Relaxed point defects in TiSi8N12 (Pm)

Each is one defect in a periodic cell, named by the atoms that it adds and removes. Nearby atoms may have rearranged, and its site needn't be the most stable one. Unless it was free, the lattice is the bulk crystal's, which may come from another functional.

One interstitial N atom (N97Si64Ti8, charge -1), loosely relaxed in r2SCAN:
169
Lattice="-3.771 -5.8624 6.6595 -3.771 5.8624 6.6595 -19.2955 0 -6.7611" pbc="T T T"
Si -18.866 -0.147 -4.148
Si -15.353 -1.425 -2.714
Si -15.367 1.489 -2.714
N -19.088 2.937 -2.643
N -19.007 -0.78 -2.5
N -16.154 0.03 -2.278
N -21.787 -1.391 -2.175
N -11.355 0.026 -2.163
N -8.58 0.012 -2.194
N -21.887 1.472 -2.102
N -19.191 1.606 -2.132
N -13.783 1.491 -1.955
N -13.777 -1.434 -1.949
Ti -20.67 -2.865 -1.79
Ti -20.609 0.068 -1.788
Si -5.367 0.003 -1.567
Ti -20.789 2.874 -1.645
Si -12.96 0.03 -1.492
Ti -17.727 -2.84 -1.244
Ti -17.766 0.067 -1.193
Ti -17.749 2.916 -1.167
Si -9.966 0.017 -1.141
N -9.92 -1.447 -0.19
N -9.923 1.482 -0.192
N -17.515 -4.308 -0.092
N -17.5 4.436 -0.077
N -17.486 -1.39 -0.049
N -17.411 1.496 -0.008
N -20.228 -2.965 0.129
N -20.143 -0.021 0.125
N -12.778 -2.905 0.249
N -12.779 0.026 0.248
N -5.177 -0.001 0.162
N -20.169 2.91 0.187
N -12.781 2.954 0.248
Si -20.281 -4.43 1.103
Si -20.253 -1.49 1.065
Si -5.131 -1.467 1.112
Si -20.234 1.423 1.101
Si -5.133 1.465 1.106
Si -20.268 4.372 1.111
Si -12.747 -1.44 1.198
Si -12.75 1.49 1.198
Si -9.757 -1.451 1.54
Si -2.108 -1.483 1.477
Si -2.114 1.435 1.456
Si -9.758 1.478 1.538
Si -17.336 -4.351 1.608
Si -17.33 -1.427 1.639
Si -17.328 4.433 1.623
Si -17.303 1.497 1.668
N -21.844 -1.522 1.81
N -21.826 1.366 1.838
N -21.837 4.291 1.863
N -21.84 -4.49 1.962
N -8.928 -2.918 1.99
N -8.928 0.014 1.985
N -1.245 -0.019 1.959
N -8.927 2.942 1.991
N -16.51 -2.899 2.115
N -6.537 -1.461 2.149
N -3.728 -1.479 2.129
N -3.727 1.455 2.126
N -16.505 2.98 2.143
N -18.951 -4.379 2.219
N -11.349 -4.382 2.227
N -18.956 -1.462 2.226
N -11.348 -1.449 2.227
N -16.507 0.023 2.163
N -18.931 1.47 2.243
N -11.35 1.482 2.226
N -6.533 1.472 2.152
N -18.941 4.421 2.228
N -11.348 4.411 2.227
N -14.117 -4.367 2.265
Si -22.66 -2.978 2.273
N -14.113 -1.439 2.271
N -14.116 1.494 2.272
N -14.115 4.428 2.268
Si -22.652 -0.079 2.378
Si -22.632 2.812 2.397
Si -7.33 -2.925 2.676
Si -7.331 0.006 2.676
Si -7.329 2.938 2.68
Si -14.923 -5.83 2.773
Si -14.921 -2.903 2.779
Si -14.911 0.025 2.794
Si -14.913 2.965 2.789
Si -4.015 -1.45 3.849
Si -4.059 1.467 3.836
Si -11.559 -4.386 3.948
Si -19.133 -1.454 3.947
Si -11.56 -1.456 3.948
Si -11.561 1.478 3.947
Si -11.559 4.409 3.949
Si -19.111 1.495 3.954
N -22.798 -0.257 4.08
N -22.792 2.475 4.082
N -4.836 -2.926 4.32
N -4.886 -0.002 4.283
N -4.867 2.95 4.295
N -19.922 -2.912 4.398
N -7.556 -2.934 4.398
N -19.88 0.027 4.401
N -7.574 0.007 4.395
N -7.563 2.938 4.403
N -19.889 2.964 4.388
N -15.124 -2.908 4.502
N -12.35 -2.921 4.465
N -25.55 -1.448 4.49
N -15.115 0.021 4.514
N -12.349 0.011 4.466
N -25.532 1.515 4.477
N -12.35 2.944 4.465
N -15.117 2.957 4.509
N -9.97 -4.394 4.651
N -9.974 -1.463 4.654
N -17.551 -1.444 4.708
N -17.539 1.494 4.716
N -9.978 1.471 4.656
N -9.973 4.402 4.654
Ti -24.478 0.011 4.913
Si -9.139 -2.928 5.091
Si -9.15 0.005 5.094
Si -9.145 2.935 5.095
Si -16.732 -2.908 5.167
Si -16.726 0.022 5.168
Si -16.725 2.962 5.17
Si -6.161 -2.939 5.426
Si -6.181 -0.001 5.418
Si -6.168 2.938 5.43
Si -13.734 -2.915 5.521
Ti -21.465 0.045 5.452
Si -13.727 0.015 5.529
Si -13.729 2.948 5.527
N -6.103 -4.414 6.379
N -6.12 -1.467 6.367
N -6.106 1.465 6.373
N -6.089 4.399 6.392
N -13.686 -1.452 6.473
N -13.684 1.482 6.474
N -8.948 -2.931 6.82
N -23.994 -0.026 6.808
N -8.95 0.001 6.822
N -8.948 2.931 6.823
N -16.551 0.023 6.908
Si -8.906 -1.466 7.767
Si -8.903 1.466 7.77
Si -16.518 -1.441 7.857
Si -16.519 1.49 7.856
Si -5.896 -1.479 8.094
Si -5.886 1.449 8.11
Si -13.527 -1.454 8.202
Si -13.528 1.479 8.203
N -5.022 -2.954 8.481
N -5.025 -0.022 8.532
N -5.015 2.908 8.558
N -20.277 0.043 8.748
N -12.699 0.012 8.651
N -10.306 -1.459 8.809
N -7.497 -1.477 8.783
N -10.303 1.471 8.813
N -7.496 1.455 8.787
Si -11.1 0.006 9.335
Si -7.784 -1.459 10.498
Si -7.777 1.478 10.504
N -8.601 0.009 10.976
N -11.325 -0.004 11.058
Si -9.929 -0.006 12.084

One interstitial N atom (N97Si64Ti8, charge -3), loosely relaxed in r2SCAN:
169
Lattice="-3.771 -5.8624 6.6595 -3.771 5.8624 6.6595 -19.2955 0 -6.7611" pbc="T T T"
Si -18.896 -0.022 -4.202
Si -11.151 0.003 -3.87
Si -15.383 -1.437 -2.64
Si -15.428 1.464 -2.61
N -19.092 -2.922 -2.49
N -19.135 0.001 -2.506
N -19.135 2.936 -2.507
N -8.566 -0.003 -2.198
N -21.826 -1.489 -2.14
N -16.184 -0.007 -2.149
N -11.344 0.005 -2.148
N -13.774 -1.458 -1.918
N -13.789 1.464 -1.915
Ti -20.897 0.114 -1.668
Ti -20.896 2.815 -1.67
Ti -20.755 -2.906 -1.614
Si -5.349 -0.009 -1.634
Si -12.96 0.004 -1.484
Ti -17.689 -2.944 -1.155
Ti -17.878 -0.022 -1.088
Si -9.953 -0.001 -1.141
Ti -17.876 2.951 -1.088
N -21.683 1.464 -0.564
N -9.914 -1.469 -0.2
N -9.906 1.465 -0.196
N -17.531 -4.398 0.002
N -17.47 -1.526 -0.009
N -17.498 1.464 -0.044
N -17.471 4.454 -0.009
N -5.235 -0.023 0.084
N -12.783 -2.938 0.244
N -19.947 -0.132 0.167
N -19.95 3.062 0.166
N -20.24 -2.958 0.256
N -12.769 0 0.258
N -12.769 2.927 0.258
Si -20.461 1.465 0.827
Si -5.203 1.464 0.986
Si -5.103 -1.46 1.065
Si -20.308 -4.398 1.209
Si -20.232 -1.474 1.172
Si -12.757 -1.471 1.191
Si -12.75 1.464 1.203
Si -20.232 4.404 1.172
Si -2.059 -1.472 1.391
Si -9.757 -1.473 1.531
Si -9.754 1.465 1.534
Si -17.374 -4.398 1.701
Si -17.346 -1.479 1.684
Si -17.411 1.464 1.655
Si -2.112 1.465 1.723
Si -17.346 4.408 1.684
N -1.166 -0.052 1.759
N -21.847 -4.396 2.009
N -8.914 -2.932 1.97
N -21.801 -1.443 1.98
N -8.935 -0.008 1.971
N -21.791 1.466 2.048
N -3.85 1.463 1.962
N -8.936 2.937 1.971
N -21.801 4.375 1.981
N -6.518 -1.463 2.104
N -3.694 -1.463 2.077
N -16.527 0.002 2.134
N -6.584 1.465 2.059
N -16.527 2.927 2.133
N -11.343 -4.399 2.211
N -16.512 -2.945 2.165
N -11.353 -1.478 2.213
N -19.016 1.465 2.19
N -11.345 1.464 2.225
N -11.353 4.405 2.213
N -18.972 -4.398 2.326
N -14.105 -4.398 2.277
N -18.931 -1.521 2.319
N -14.124 -1.468 2.265
N -14.121 1.464 2.266
N -14.123 4.396 2.265
N -18.931 4.45 2.319
Si -22.667 -2.908 2.457
Si -22.641 0.015 2.462
Si -22.641 2.918 2.462
Si -7.321 -0.002 2.631
Si -7.321 2.932 2.631
Si -7.295 -2.932 2.65
Si -14.922 -2.936 2.789
Si -14.94 0.002 2.771
Si -14.94 2.927 2.771
Si -3.972 1.465 3.679
N -2.253 1.466 3.705
Si -4.002 -1.472 3.798
Si -11.549 -4.398 3.931
Si -11.549 -1.463 3.933
Si -19.153 1.464 3.882
Si -11.544 1.464 3.945
Si -11.549 4.392 3.933
Si -19.154 -1.497 4.02
N -4.852 -2.939 4.247
N -22.864 -0.005 4.17
N -7.532 0.007 4.349
N -4.8 0.023 4.259
N -7.533 2.925 4.349
N -4.801 2.907 4.259
N -7.536 -2.932 4.363
N -19.883 0.002 4.438
N -19.882 2.926 4.438
N -19.954 -2.928 4.51
N -15.114 -2.936 4.512
N -12.337 -2.93 4.462
N -25.597 -1.444 4.519
N -15.123 -0.002 4.497
N -12.341 0 4.461
N -25.544 1.465 4.508
N -15.123 2.933 4.498
N -12.341 2.929 4.461
N -9.953 -4.398 4.593
N -9.95 -1.453 4.589
N -9.951 1.465 4.622
N -9.95 4.382 4.589
N -17.545 -1.476 4.742
N -17.55 1.464 4.688
Si -9.12 -2.924 5.025
Ti -24.526 -0.027 5.045
Si -9.107 0.001 5.055
Si -9.107 2.929 5.055
Si -16.731 -2.938 5.176
Si -16.742 0.002 5.156
Si -16.742 2.926 5.156
Si -6.136 -2.964 5.429
Si -6.121 0.007 5.374
Si -6.122 2.924 5.374
Si -13.724 -2.931 5.519
Ti -21.46 0.011 5.506
Si -13.734 0 5.509
Si -13.734 2.931 5.509
N -6.101 -1.451 6.32
N -6.103 1.466 6.332
N -6.1 4.383 6.319
N -6.093 -4.396 6.394
N -13.686 -1.462 6.46
N -13.687 1.465 6.457
N -9.006 -2.911 6.744
N -8.931 -0.001 6.782
N -8.931 2.93 6.782
N -24.01 0.024 6.915
N -16.554 0.003 6.903
Si -8.874 -1.474 7.724
Si -8.864 1.464 7.736
Si -16.528 -1.464 7.85
Si -16.519 1.464 7.85
Si -5.83 -1.46 8.051
Si -5.835 1.465 8.068
Si -13.528 -1.46 8.191
Si -13.515 1.465 8.189
N -4.937 -2.88 8.417
N -4.98 0.008 8.493
N -4.98 2.923 8.493
N -12.685 0 8.63
N -7.465 -1.472 8.736
N -10.289 -1.47 8.764
N -20.283 0.011 8.824
N -10.29 1.465 8.756
N -7.461 1.464 8.752
Si -11.066 0 9.31
Si -7.773 -1.461 10.458
Si -7.761 1.464 10.474
N -8.624 0.006 10.907
N -11.307 0.001 11.022
Si -9.907 0.034 12.089

One interstitial N atom (N97Si64Ti8, charge -2, atomic moments summing to 0.7 μB), loosely relaxed in r2SCAN:
169
Lattice="-3.771 -5.8624 6.6595 -3.771 5.8624 6.6595 -19.2955 0 -6.7611" pbc="T T T"
Si -18.934 -0.008 -4.156
Si -11.15 0.002 -3.885
Si -15.364 -1.449 -2.629
Si -15.394 1.465 -2.623
N -19.104 -2.943 -2.482
N -19.161 -0.01 -2.455
N -19.16 2.943 -2.455
N -16.155 -0.003 -2.151
N -11.338 0.004 -2.163
N -8.559 -0.002 -2.206
N -21.824 -1.482 -2.143
N -13.759 -1.461 -1.925
N -13.772 1.464 -1.93
Ti -20.776 -2.912 -1.616
Si -5.338 -0.006 -1.637
Ti -20.929 0.099 -1.572
Ti -20.929 2.829 -1.573
Si -12.943 0.004 -1.486
Si -9.945 -0.001 -1.151
Ti -17.715 -2.933 -1.147
Ti -17.821 -0.006 -1.129
Ti -17.821 2.936 -1.128
N -22.043 1.464 -0.77
N -9.911 -1.467 -0.208
N -9.908 1.466 -0.207
N -17.573 -4.397 -0.007
N -17.56 -1.492 -0.008
N -17.562 1.465 -0.017
N -17.56 4.422 -0.008
N -5.188 -0.017 0.082
N -12.768 -2.934 0.248
N -20.281 -2.938 0.268
N -20.132 -0.035 0.275
N -12.766 0 0.251
N -12.766 2.928 0.251
N -20.132 2.964 0.275
Si -5.096 -1.464 1.05
Si -5.158 1.464 1
Si -20.338 -4.398 1.215
Si -20.289 -1.468 1.211
Si -12.742 -1.468 1.191
Si -20.297 1.465 1.152
Si -12.739 1.464 1.197
Si -20.29 4.397 1.211
Si -2.063 -1.471 1.379
Si -9.748 -1.469 1.523
Si -9.746 1.465 1.523
Si -2.097 1.465 1.496
Si -17.379 -4.397 1.69
Si -17.362 -1.473 1.683
Si -17.363 1.465 1.672
Si -17.362 4.403 1.683
N -1.187 -0.03 1.763
N -8.912 -2.932 1.96
N -21.836 -1.462 2.032
N -8.923 -0.004 1.96
N -21.814 1.465 2.034
N -3.777 1.463 1.969
N -8.923 2.934 1.96
N -21.836 4.393 2.032
N -21.862 -4.397 2.053
N -16.519 -2.939 2.139
N -6.511 -1.466 2.084
N -3.685 -1.47 2.061
N -16.517 -0.004 2.128
N -6.554 1.465 2.05
N -16.517 2.934 2.129
N -11.337 -4.398 2.211
N -11.342 -1.471 2.211
N -11.337 1.464 2.217
N -11.342 4.399 2.211
N -18.982 -4.397 2.313
N -14.114 -4.397 2.256
N -18.953 -1.497 2.322
N -14.12 -1.469 2.253
N -18.952 1.465 2.3
N -14.118 1.465 2.255
N -18.953 4.426 2.322
N -14.12 4.398 2.253
Si -22.705 -2.923 2.503
Si -22.669 0.007 2.47
Si -22.669 2.924 2.47
Si -7.293 -2.932 2.625
Si -7.306 -0.001 2.615
Si -7.306 2.93 2.615
Si -14.922 -2.935 2.775
Si -14.922 -0.002 2.77
Si -14.922 2.932 2.771
Si -3.937 1.464 3.701
Si -3.999 -1.465 3.774
Si -11.539 -4.398 3.931
Si -11.537 -1.464 3.931
Si -11.532 1.464 3.938
N -2.239 1.465 3.859
Si -11.537 4.393 3.932
Si -19.135 -1.485 4.031
Si -19.117 1.464 3.999
N -4.84 -2.936 4.223
N -22.874 0.014 4.178
N -4.81 0.017 4.216
N -4.81 2.911 4.216
N -7.528 -2.933 4.343
N -7.522 0.004 4.335
N -7.522 2.928 4.335
N -19.927 -2.931 4.509
N -15.109 -2.935 4.497
N -12.33 -2.93 4.454
N -25.594 -1.452 4.516
N -19.875 0 4.487
N -15.108 -0.002 4.493
N -12.33 0 4.454
N -25.555 1.464 4.501
N -19.875 2.929 4.487
N -15.108 2.934 4.493
N -12.33 2.929 4.454
N -9.943 -4.398 4.592
N -9.939 -1.458 4.59
N -9.938 1.464 4.61
N -9.939 4.387 4.59
N -17.529 -1.472 4.735
N -17.52 1.465 4.722
Si -9.109 -2.927 5.023
Ti -24.547 -0.022 5.043
Si -9.096 0 5.041
Si -9.096 2.929 5.041
Si -16.714 -2.937 5.173
Si -16.71 -0.004 5.17
Si -16.711 2.933 5.17
Si -6.129 -2.943 5.384
Si -6.111 0.01 5.352
Si -6.111 2.921 5.352
Si -13.716 -2.931 5.509
Ti -21.486 0.002 5.512
Si -13.716 0 5.507
Si -13.716 2.931 5.507
N -6.068 -4.397 6.339
N -6.074 -1.453 6.304
N -6.087 1.465 6.316
N -6.073 4.384 6.304
N -13.682 -1.464 6.452
N -13.681 1.466 6.452
N -8.959 -2.918 6.742
N -8.914 -0.001 6.767
N -8.914 2.929 6.767
N -24.052 0.005 6.927
N -16.539 -0.001 6.907
Si -8.867 -1.47 7.709
Si -8.86 1.464 7.716
Si -16.513 -1.466 7.851
Si -16.51 1.464 7.851
Si -5.834 -1.461 8.039
Si -5.836 1.465 8.047
Si -13.519 -1.464 8.183
Si -13.513 1.465 8.183
N -4.957 -2.903 8.422
N -4.984 0.005 8.491
N -4.984 2.925 8.491
N -12.683 -0.001 8.62
N -10.282 -1.468 8.743
N -7.456 -1.466 8.721
N -10.282 1.465 8.739
N -7.454 1.464 8.733
N -20.29 0.006 8.799
Si -11.064 -0.001 9.285
Si -7.77 -1.469 10.434
Si -7.763 1.464 10.445
N -8.611 0.003 10.883
N -11.299 0.002 11.002
Si -9.9 0.011 12.043

One interstitial Ti atom (N96Si64Ti9, charge +4), loosely relaxed in r2SCAN:
169
Lattice="-3.771 -5.8624 6.6595 -3.771 5.8624 6.6595 -19.2955 0 -6.7611" pbc="T T T"
Si -18.892 -0.03 -4.356
Si -15.374 -1.45 -2.724
Si -15.366 1.49 -2.728
N -18.97 -0.094 -2.621
N -18.955 2.85 -2.548
N -21.794 -1.499 -2.214
N -11.338 0.016 -2.18
N -8.588 0.008 -2.23
N -21.79 1.48 -2.207
N -16.12 0.025 -2.048
N -13.837 -1.429 -1.884
Ti -20.793 -0.017 -1.91
N -13.83 1.469 -1.889
Ti -20.717 -2.954 -1.761
Ti -20.711 2.926 -1.754
Si -5.37 0.003 -1.569
Si -12.906 0.019 -1.543
Ti -17.66 -2.885 -1.207
Ti -17.619 2.945 -1.188
Si -9.926 0.011 -1.145
Ti -18.079 0.051 -1.042
N -9.951 -1.45 -0.204
N -9.953 1.473 -0.205
N -17.533 -4.338 -0.074
N -17.523 4.41 -0.066
N -17.105 -1.332 -0.047
N -20.015 -0.004 0.033
Ti -15.478 0.026 -0.028
N -17.053 1.408 -0.034
N -20.144 -2.929 0.127
N -20.133 2.913 0.131
N -12.797 -2.926 0.227
N -12.968 0.018 0.226
N -5.186 0 0.159
N -12.797 2.96 0.226
Si -20.278 -4.407 1.071
Si -20.265 -1.472 1.056
Si -5.157 -1.467 1.094
Si -20.262 1.455 1.06
Si -5.155 1.466 1.096
Si -20.276 4.389 1.073
Si -12.721 -1.482 1.186
Si -12.722 1.516 1.186
Si -9.739 -1.458 1.531
Si -2.147 -1.489 1.452
Si -9.74 1.474 1.53
Si -2.145 1.469 1.455
Si -17.345 -4.393 1.634
Si -17.346 4.443 1.644
Si -17.306 -1.489 1.695
Si -17.296 1.537 1.706
N -21.816 -1.476 1.849
N -21.816 1.421 1.842
N -21.846 4.36 1.844
N -21.844 -4.416 1.853
N -8.924 -2.919 1.98
N -16.413 0.02 2.037
N -8.926 0.008 1.974
N -1.287 -0.011 1.959
N -8.924 2.935 1.979
N -3.743 -1.478 2.121
N -3.741 1.462 2.124
N -18.974 -4.421 2.234
N -14.127 -4.38 2.225
N -11.344 -4.384 2.21
N -16.533 -2.949 2.154
N -6.527 -1.462 2.17
N -18.931 -1.441 2.184
N -14.186 -1.445 2.159
N -11.355 -1.444 2.203
N -18.924 1.464 2.185
N -14.187 1.484 2.16
N -11.356 1.464 2.202
N -6.527 1.468 2.169
N -16.534 3 2.171
N -18.976 4.446 2.238
N -14.127 4.42 2.226
N -11.345 4.404 2.21
Si -22.656 -2.947 2.363
Si -22.671 -0.027 2.36
Si -22.663 2.888 2.352
Si -7.327 -2.928 2.683
Si -7.329 0.004 2.68
Si -7.327 2.935 2.682
Si -14.896 -5.842 2.756
Si -14.911 -2.945 2.78
Si -14.908 2.986 2.784
Si -14.833 0.019 2.868
Si -4.085 -1.481 3.809
Si -4.081 1.465 3.813
Si -11.545 -4.39 3.935
Si -11.55 -1.46 3.939
Si -19.099 -1.427 3.92
Si -19.104 1.472 3.923
Si -11.551 1.474 3.938
Si -11.546 4.405 3.935
N -22.801 -0.071 4.085
N -22.753 2.852 4.09
N -4.838 -2.946 4.338
N -4.835 -0.008 4.338
N -4.838 2.929 4.339
N -19.872 -2.891 4.374
N -12.376 -2.922 4.414
N -7.563 -2.931 4.403
N -19.892 0.021 4.37
N -12.396 0.008 4.392
N -7.566 0 4.399
N -19.887 2.934 4.376
N -12.377 2.938 4.413
N -7.564 2.932 4.402
N -15.124 -2.918 4.487
N -25.54 -1.493 4.477
N -15.113 0.019 4.528
N -25.539 1.463 4.468
N -15.123 2.954 4.49
N -9.977 -4.392 4.647
N -9.985 -1.461 4.648
N -17.523 -1.435 4.645
N -17.526 1.477 4.647
N -9.985 1.465 4.648
N -9.977 4.398 4.647
Ti -24.516 -0.015 4.917
Si -9.145 -2.929 5.094
Si -9.144 0.002 5.096
Si -9.145 2.933 5.093
Si -16.712 -2.894 5.163
Si -16.718 0.02 5.177
Si -16.713 2.934 5.164
Si -6.182 -2.94 5.436
Ti -21.476 0.029 5.449
Si -6.185 -0.007 5.435
Si -6.183 2.927 5.435
Si -13.715 -2.921 5.518
Si -13.698 0.011 5.547
Si -13.714 2.943 5.52
N -6.088 -4.405 6.392
N -6.101 -1.475 6.384
N -6.103 1.46 6.381
N -6.091 4.393 6.39
N -13.689 -1.459 6.462
N -13.688 1.482 6.463
N -8.954 -2.929 6.821
N -23.964 -0.008 6.794
N -8.951 -0.001 6.822
N -8.956 2.928 6.819
N -16.57 0.017 6.892
Si -8.916 -1.466 7.765
Si -16.495 -1.439 7.849
Si -16.495 1.473 7.85
Si -8.917 1.465 7.763
Si -5.903 -1.471 8.106
Si -5.906 1.45 8.103
Si -13.51 -1.458 8.2
Si -13.509 1.475 8.201
N -5.022 -0.01 8.545
N -5.022 -2.936 8.577
N -12.691 0.008 8.641
N -5.027 2.914 8.564
N -10.295 -1.463 8.829
N -7.497 -1.473 8.789
N -20.296 0.026 8.789
N -10.296 1.469 8.829
N -7.5 1.457 8.787
Si -11.094 0.003 9.342
Si -7.819 -1.475 10.485
Si -7.821 1.457 10.483
N -8.59 -0.009 11.006
N -11.326 0.002 11.064
Si -9.944 -0.006 12.096

One interstitial Ti atom (N96Si64Ti9, charge +2, atomic moments summing to 1.7 μB), loosely relaxed in r2SCAN:
169
Lattice="-3.771 -5.8624 6.6595 -3.771 5.8624 6.6595 -19.2955 0 -6.7611" pbc="T T T"
Si -18.932 0.004 -4.307
Si -11.141 -0.001 -3.898
Si -15.38 -1.459 -2.718
Si -15.382 1.456 -2.718
N -19.159 0.008 -2.598
N -19.02 -2.926 -2.535
N -19.023 2.941 -2.537
N -21.798 -1.493 -2.205
N -11.34 0 -2.175
N -8.579 0 -2.214
N -21.799 1.495 -2.205
N -16.164 -0.002 -2.141
N -13.812 -1.452 -1.926
N -13.816 1.447 -1.92
Ti -20.731 -2.932 -1.715
Ti -20.833 0.002 -1.74
Ti -20.732 2.935 -1.716
Si -5.361 0 -1.595
Si -12.917 -0.003 -1.534
Ti -17.67 -2.912 -1.172
Ti -17.674 2.913 -1.174
Ti -18.006 -0.002 -1.093
Si -9.938 0 -1.145
N -9.944 -1.462 -0.201
N -9.944 1.462 -0.201
N -17.536 -4.385 -0.058
N -17.537 4.385 -0.058
N -17.314 -1.411 -0.014
Ti -15.576 0.014 -0.031
N -17.321 1.411 -0.014
N -20.081 0.001 0.117
N -5.17 0 0.132
N -20.193 -2.921 0.17
N -12.804 -2.935 0.237
N -12.907 -0.003 0.23
N -20.192 2.924 0.17
N -12.804 2.93 0.238
Si -20.301 -4.398 1.108
Si -20.279 -1.467 1.116
Si -5.135 -1.466 1.072
Si -20.279 1.469 1.116
Si -5.136 1.465 1.072
Si -20.301 4.401 1.108
Si -12.738 -1.485 1.196
Si -12.737 1.48 1.195
Si -2.122 -1.469 1.407
Si -2.123 1.472 1.407
Si -9.751 -1.465 1.531
Si -9.751 1.464 1.531
Si -17.354 -4.411 1.647
Si -17.354 4.409 1.647
Si -17.343 -1.503 1.709
Si -17.346 1.501 1.71
N -1.26 0.002 1.819
N -21.853 -4.393 1.907
N -21.84 -1.45 1.889
N -21.84 1.457 1.889
N -21.853 4.399 1.908
N -8.927 -2.928 1.973
N -8.927 0 1.971
N -8.927 2.927 1.973
N -6.523 -1.465 2.131
N -3.722 -1.467 2.093
N -16.474 -0.001 2.098
N -6.523 1.465 2.131
N -3.723 1.468 2.093
N -18.978 -4.417 2.238
N -14.133 -4.397 2.244
N -11.353 -4.393 2.214
N -16.535 -2.96 2.156
N -18.959 -1.465 2.243
N -14.165 -1.462 2.212
N -11.358 -1.458 2.21
N -18.96 1.464 2.244
N -14.168 1.457 2.206
N -11.358 1.454 2.211
N -16.536 2.958 2.155
N -18.978 4.417 2.238
N -14.133 4.394 2.243
N -11.352 4.39 2.214
Si -22.674 -2.923 2.394
Si -22.681 0.003 2.392
Si -22.673 2.93 2.395
Si -7.323 -2.93 2.652
Si -7.323 0 2.653
Si -7.323 2.931 2.652
Si -14.921 -2.95 2.787
Si -14.922 2.947 2.785
Si -14.884 -0.002 2.856
Si -4.051 -1.471 3.787
Si -4.051 1.473 3.787
Si -11.55 -4.396 3.938
Si -11.553 -1.466 3.942
Si -11.553 1.465 3.943
Si -11.55 4.395 3.938
Si -19.12 -1.461 3.968
Si -19.12 1.457 3.969
N -22.834 0.007 4.107
N -4.837 -2.935 4.288
N -4.832 0.001 4.291
N -4.837 2.937 4.288
N -19.89 -2.928 4.411
N -12.365 -2.93 4.438
N -7.555 -2.925 4.371
N -19.898 -0.002 4.416
N -12.374 0 4.431
N -7.553 0.002 4.373
N -19.887 2.926 4.411
N -12.365 2.93 4.437
N -7.555 2.929 4.371
N -15.13 -2.935 4.497
N -25.542 -1.473 4.464
N -15.122 0 4.532
N -25.542 1.476 4.464
N -15.129 2.934 4.496
N -9.968 -4.394 4.629
N -9.973 -1.463 4.631
N -9.973 1.463 4.632
N -9.968 4.395 4.63
N -17.539 -1.462 4.686
N -17.538 1.458 4.686
Ti -24.525 0.002 4.946
Si -9.134 -2.929 5.068
Si -9.133 0 5.071
Si -9.134 2.93 5.068
Si -16.727 -2.929 5.167
Si -16.726 -0.002 5.189
Si -16.726 2.925 5.166
Si -6.169 -2.928 5.397
Si -6.166 0.002 5.401
Si -6.169 2.932 5.396
Si -13.726 -2.932 5.519
Ti -21.489 0 5.471
Si -13.712 0 5.542
Si -13.726 2.932 5.519
N -6.098 -4.391 6.343
N -6.092 -1.464 6.349
N -6.092 1.469 6.349
N -6.098 4.395 6.343
N -13.695 -1.47 6.465
N -13.695 1.47 6.465
N -8.939 -2.93 6.794
N -24 0.001 6.823
N -8.935 0 6.797
N -8.939 2.929 6.794
N -16.572 -0.002 6.909
Si -8.901 -1.466 7.739
Si -8.901 1.465 7.739
Si -16.513 -1.466 7.856
Si -16.514 1.462 7.856
Si -5.885 -1.464 8.077
Si -5.885 1.467 8.077
Si -13.523 -1.468 8.198
Si -13.523 1.467 8.198
N -5.015 -2.929 8.522
N -5.016 0.002 8.512
N -5.015 2.933 8.523
N -12.698 0 8.634
N -10.295 -1.466 8.79
N -7.486 -1.466 8.76
N -20.297 -0.001 8.781
N -10.295 1.466 8.79
N -7.486 1.466 8.76
Si -11.093 0 9.311
Si -7.799 -1.465 10.46
Si -7.799 1.467 10.46
N -11.321 0.002 11.031
N -8.59 0.001 10.96
Si -9.934 0.002 12.057
